Relaxed surfaces of Rb6Co2O7 (P21/c)

Miller indices refer to the conventional cell with roughly a = 6.8 Å, b = 9.4 Å, c = 11.5 Å, beta = 124.6°. A slab's termination, or an adsorbate's site, needn't be the most stable one. Unless it was free, the lattice is the bulk crystal's, which may come from another functional.

A (10-2) slab (8 Co, 28 O and 24 Rb atoms), relaxed in r2SCAN:
60
Lattice="9.4132 0 0 0 11.8282 0 0 0 25.2598" pbc="T T F"
O 5.455 3.806 7.98
O 8.665 9.72 7.98
Rb 2.856 2.909 8.06
Rb 1.85 8.823 8.06
Rb 8.055 5.532 8.257
Rb 6.065 11.447 8.257
Rb 0.15 0.214 8.99
Rb 4.556 6.128 8.99
O 7.475 1.964 9.137
O 1.607 5.198 9.114
O 6.645 7.878 9.137
O 3.1 11.112 9.114
Co 6.014 2.936 9.405
Co 8.105 8.85 9.405
O 4.702 1.688 9.837
O 0.005 7.602 9.837
Co 3.377 0.522 10.369
Co 1.33 6.436 10.369
O 1.937 1.551 10.61
O 2.769 7.465 10.61
O 6.21 4.093 10.778
O 7.91 10.007 10.778
Rb 9.155 3.257 10.914
Rb 4.965 9.171 10.914
Rb 3.3 3.857 11.542
Rb 1.407 9.771 11.542
Rb 6.632 0.657 11.775
Rb 7.488 6.571 11.775
O 0.85 5.664 11.896
O 3.857 11.578 11.896
O 8.563 2.014 13.363
O 5.557 7.928 13.363
Rb 1.925 1.107 13.484
Rb 2.782 7.021 13.484
Rb 6.113 3.82 13.717
Rb 8.007 9.735 13.717
Rb 0.258 4.421 14.346
Rb 4.449 10.335 14.346
O 3.202 3.584 14.482
O 1.505 9.499 14.482
O 6.644 0.212 14.651
O 7.476 6.126 14.651
Co 8.084 1.241 14.89
Co 6.036 7.155 14.89
O 9.409 0.075 15.422
O 4.711 5.99 15.422
Co 3.398 4.741 15.855
Co 1.308 10.656 15.855
O 7.807 2.479 16.147
O 1.938 5.714 16.123
O 6.313 8.393 16.147
O 2.768 11.628 16.123
Rb 4.858 1.549 16.272
Rb 9.262 7.463 16.272
Rb 1.358 2.145 17.002
Rb 3.348 8.059 17.002
Rb 6.556 4.768 17.2
Rb 7.564 10.682 17.2
O 3.957 3.872 17.279
O 0.749 9.786 17.279

A (110) slab (12 Co, 42 O and 36 Rb atoms), relaxed in r2SCAN with the first 32 atoms held:
90
Lattice="11.4736 0 0 -3.9188 10.9672 0 0 0 29.9218" pbc="T T F"
O -2.101 9.815 12.311
Rb 6.682 2.981 12.78
Rb 7.252 7.887 12.909
O 3.765 3.174 13.347
Rb 1.515 7.215 13.311
O 4.447 8.137 13.304
Rb -1.586 4.685 13.387
O -1.29 7.444 13.717
Rb 0.946 1.345 13.758
Co -1.288 9.22 13.849
O 0.387 9.807 13.897
Rb 3.121 10.479 13.906
O 1.148 4.375 13.984
O 9.502 1.753 14.196
Co 2.824 4.139 14.523
O 3.636 5.776 14.726
Co 4.448 7.412 14.93
O -2.23 9.799 15.256
Rb 4.151 1.072 15.547
O 6.124 7.177 15.469
O 6.885 1.745 15.556
Co 8.561 2.331 15.604
O 8.562 4.107 15.735
Rb 6.326 10.207 15.694
O 2.825 3.415 16.149
Rb 5.757 4.336 16.142
Rb 8.858 6.866 16.066
O 3.507 8.378 16.106
Rb 0.02 3.664 16.543
Rb 0.59 8.57 16.672
O 9.373 1.736 17.142
Rb 2.764 5.869 17.611
Rb -0.273 5.161 8.216
Rb 10.174 0.476 8.386
Rb 5.554 4.12 8.365
Rb 2.543 1.664 8.489
O 2.446 4.444 8.593
O 8.464 5.286 8.565
Rb 1.107 9.607 8.635
O 7.641 0.083 8.74
Rb 7.03 7.477 9.04
O 5.092 1.459 9.209
Co 2.784 6.08 9.171
O 4.464 6.559 9.361
O -1.848 9.847 9.388
Co 6.763 1.221 9.775
O 1.438 7.036 9.837
O 7.613 2.837 9.966
Co 8.468 4.462 10.126
O -1.313 4.168 10.621
Rb 4.075 9.037 10.647
O 6.915 9.794 10.604
Co -2.88 10.394 10.726
O 1.002 1.211 10.791
Rb -1.233 7.367 10.836
Rb 1.391 3.885 11.219
O 6.744 0.535 11.427
O 7.605 5.448 11.365
Rb 9.649 1.41 11.5
Rb 3.963 0.72 11.726
Rb 4.757 5.615 11.972
Rb 3.296 10.858 17.734
O 4.434 0.04 18.048
Rb -2.377 10.117 17.969
O -0.164 6.107 18.219
Rb 5.933 7.634 18.21
Co 10.159 1.164 18.72
O 6.303 10.342 18.653
Rb 3.256 2.521 18.786
Rb 8.217 4.144 18.78
O 5.208 4.81 18.765
O 0.362 1.778 18.859
O 8.631 7.256 18.88
Co -1.14 7.065 19.389
O -0.376 8.74 19.536
Co 0.512 10.335 19.703
O 9.114 1.662 20.068
O 2.184 10.063 20.267
Rb 0.301 4.117 20.366
O 3.049 4.984 20.372
Co 4.751 5.306 20.38
O 3.591 0.529 20.749
O 4.848 7.009 20.792
Rb 4.756 9.871 20.888
O -1.085 6.298 20.982
Rb 1.039 0.237 21.081
Rb 1.754 7.415 21.071
Rb 6.125 1.811 21.213
O 6.008 4.58 21.286
Rb 7.716 6.664 21.517

A (001) slab (8 Co, 28 O and 24 Rb atoms), relaxed in r2SCAN with the first 30 atoms held:
60
Lattice="6.8577 0 0 0 9.4132 0 0 0 34.1772" pbc="T T F"
O 3.579 4.707 12.658
Rb 5.277 9.164 13.212
O 3.108 7.463 13.317
Rb 6.149 3.306 13.384
Co 3.948 6.007 13.904
O 5.721 6.232 13.991
O 0.61 0.821 14.549
Rb 2.758 2.744 14.671
Rb 1.123 7.451 15.353
O 3.271 5.528 15.475
O 5.018 1.526 16.032
Co 6.791 1.3 16.12
Rb 4.59 8.013 16.64
O 0.772 2.756 16.706
Rb 5.462 4.458 16.811
O 0.301 0 17.366
Rb 1.999 4.955 17.92
O 6.688 6.657 18.025
Rb 2.87 1.4 18.092
Co 0.669 8.113 18.612
O 2.442 7.888 18.699
O 4.189 3.885 19.257
Rb 6.338 1.962 19.379
Rb 4.702 6.669 20.061
O 6.851 8.592 20.183
O 1.739 3.181 20.74
Co 3.513 3.406 20.827
Rb 1.311 6.107 21.348
O 4.352 1.95 21.414
Rb 2.183 0.249 21.519
Rb 2.117 5.485 8.219
O 0.69 0.332 8.471
Rb 3.292 0.876 8.974
O 6.738 6.761 8.962
Co 0.529 8.296 9.361
O 2.212 7.861 9.69
O 3.675 3.891 9.777
Rb 6.237 2.272 9.952
Rb 4.546 6.61 10.638
O 6.38 8.793 10.696
Co 3.167 3.405 11.407
O 1.406 3.164 11.555
O 4.077 1.943 11.877
Rb 1.084 6.087 11.89
Rb 1.855 0.277 12.167
O 3.779 4.71 22.105
Rb 6.372 3.429 22.641
Rb 5.734 9.08 22.706
O 3.366 7.464 22.837
O 6.024 6.229 23.078
Co 4.272 6.011 23.321
Rb 2.99 2.763 24.055
O 1.125 0.591 24.277
O 3.819 5.526 24.974
Rb 1.022 5.965 25.056
Co 0.04 1.625 25.196
O 5.155 1.343 25.315
Rb 3.328 8.712 25.336
O 0.544 3.3 25.505
Rb 4.994 3.769 26.683

A (11-1) slab (8 Co, 28 O and 24 Rb atoms), relaxed in r2SCAN with the first 22 atoms held:
60
Lattice="9.4205 0 0 0.2193 11.6442 0 0 0 26.7601" pbc="T T F"
O 6.834 3.605 11.415
O 1.62 6.503 11.407
Co 6.296 8.999 11.64
Rb 5.628 0.842 11.843
O 5.683 7.339 11.834
Rb 9.251 11.087 11.877
Rb 4.431 4.863 12.169
Rb 3.054 8.792 12.48
O 8.996 2.096 12.63
O 6.44 9.858 13.203
Rb 9.051 7.703 13.269
Rb 1.027 4.401 13.491
O 3.638 2.246 13.557
O 1.083 10.008 14.13
Rb 7.025 3.312 14.28
Rb 5.647 7.241 14.591
Rb 0.828 1.017 14.884
O 4.395 4.765 14.926
Rb 4.451 11.262 14.918
Co 3.782 3.105 15.12
O 3.244 8.499 15.345
O 8.458 5.601 15.353
Rb 0.735 3.02 8.143
O 3.519 9.646 8.266
O 0.766 5.934 8.655
Rb 6.82 10.9 8.767
Rb 5.384 3.027 9.027
Rb 0.905 8.714 9.134
O 4.202 0.698 9.375
Rb 4.141 7.285 9.399
Co 3.709 10.719 9.634
O 8.14 1.596 9.79
O 3.028 4.413 9.752
Co 1.506 5.282 10.111
Rb 7.807 6.128 10.331
O 2.233 10.733 10.617
O 0.271 3.991 10.663
O 7.816 8.981 10.68
O 5.038 9.887 10.667
Co 8.375 2.779 11.11
Rb 2.224 1.835 11.153
Rb 7.855 10.269 15.608
Co 1.704 9.325 15.65
O 7.845 1.372 16.144
O 5.04 2.217 16.092
O 2.263 3.123 16.08
O 0.387 8.113 16.097
Rb 2.272 5.976 16.429
Co 8.572 6.822 16.649
O 7.051 7.691 17.009
O 1.939 10.508 16.971
Co 6.369 1.385 17.126
Rb 5.937 4.819 17.361
O 5.876 11.406 17.385
Rb 9.173 3.39 17.626
Rb 4.694 9.077 17.733
Rb 3.259 1.205 17.993
O 9.314 6.17 18.105
O 6.558 2.458 18.494
Rb 9.345 9.083 18.617
